Relaxed crystal structures

Mn4Fe5 (P-3m1), relaxed in r2SCAN:
{"group": "P-3m1", "cell": {"a": 4.09, "c": 7.633}, "sites": [["Mn", "2d", "1/3", "2/3", 0.1203], ["Mn", "2d", "1/3", "2/3", 0.7858], ["Fe", "1a", 0, 0, 0], ["Fe", "2c", 0, 0, 0.345], ["Fe", "2d", "1/3", "2/3", 0.4501]]}

Mn4Fe5 (I4/mmm), relaxed in r2SCAN:
{"group": "I4/mmm", "cell": {"a": 2.883, "c": 27.792}, "sites": [["Fe", "2a", 0, 0, 0], ["Fe", "4e", 0, 0, 0.4487], ["Fe", "4e", 0, 0, 0.1014], ["Mn", "4e", 0, 0, 0.3425], ["Mn", "4e", 0, 0, 0.217]]}

Mn4Fe5 (P4/nmm), relaxed in r2SCAN:
{"group": "P4/nmm", "origin": 2, "cell": {"a": 2.919, "c": 54.968}, "sites": [["Fe", "2c", 0.25, 0.25, 0.0127], ["Fe", "2c", 0.25, 0.25, 0.9619], ["Fe", "2c", 0.25, 0.25, 0.0635], ["Fe", "2c", 0.25, 0.25, 0.9111], ["Fe", "2c", 0.25, 0.25, 0.1143], ["Fe", "2c", 0.25, 0.25, 0.8603], ["Fe", "2c", 0.25, 0.25, 0.165], ["Fe", "2c", 0.25, 0.25, 0.8096], ["Fe", "2c", 0.25, 0.25, 0.216], ["Fe", "2c", 0.25, 0.25, 0.7592], ["Mn", "2c", 0.25, 0.25, 0.2687], ["Mn", "2c", 0.25, 0.25, 0.7029], ["Mn", "2c", 0.25, 0.25, 0.3288], ["Mn", "2c", 0.25, 0.25, 0.6395], ["Mn", "2c", 0.25, 0.25, 0.3911], ["Mn", "2c", 0.25, 0.25, 0.5781], ["Mn", "2c", 0.25, 0.25, 0.4535], ["Mn", "2c", 0.25, 0.25, 0.5153]]}

Mn4Fe5 (I4/mmm), relaxed in r2SCAN:
{"group": "I4/mmm", "cell": {"a": 2.615, "c": 34.034}, "sites": [["Fe", "2a", 0, 0, 0], ["Mn", "4e", 0, 0, 0.4443], ["Fe", "4e", 0, 0, 0.1114], ["Mn", "4e", 0, 0, 0.3329], ["Fe", "4e", 0, 0, 0.223]]}

Mn4Fe5 (I4/mmm), relaxed in r2SCAN:
{"group": "I4/mmm", "cell": {"a": 8.7, "c": 2.989}, "sites": [["Fe", "2a", 0, 0, 0], ["Fe", "8h", 0.3335, 0.3335, 0], ["Mn", "8i", 0.3315, 0, 0]]}

Mn4Fe5 (P21/m), relaxed in r2SCAN:
{"group": "P2_1/m", "cell": {"a": 6.42, "b": 3.041, "c": 11.996, "beta": 76.48}, "sites": [["Mn", "2e", 0.0351, 0.25, 0.3085], ["Mn", "2e", 0.1399, 0.25, 0.5291], ["Mn", "2e", 0.2597, 0.25, 0.7516], ["Mn", "2e", 0.3642, 0.25, 0.968], ["Fe", "2e", 0.4538, 0.25, 0.1975], ["Fe", "2e", 0.5658, 0.25, 0.4202], ["Fe", "2e", 0.6844, 0.25, 0.6394], ["Fe", "2e", 0.8104, 0.25, 0.8603], ["Fe", "2e", 0.931, 0.25, 0.0816]]}
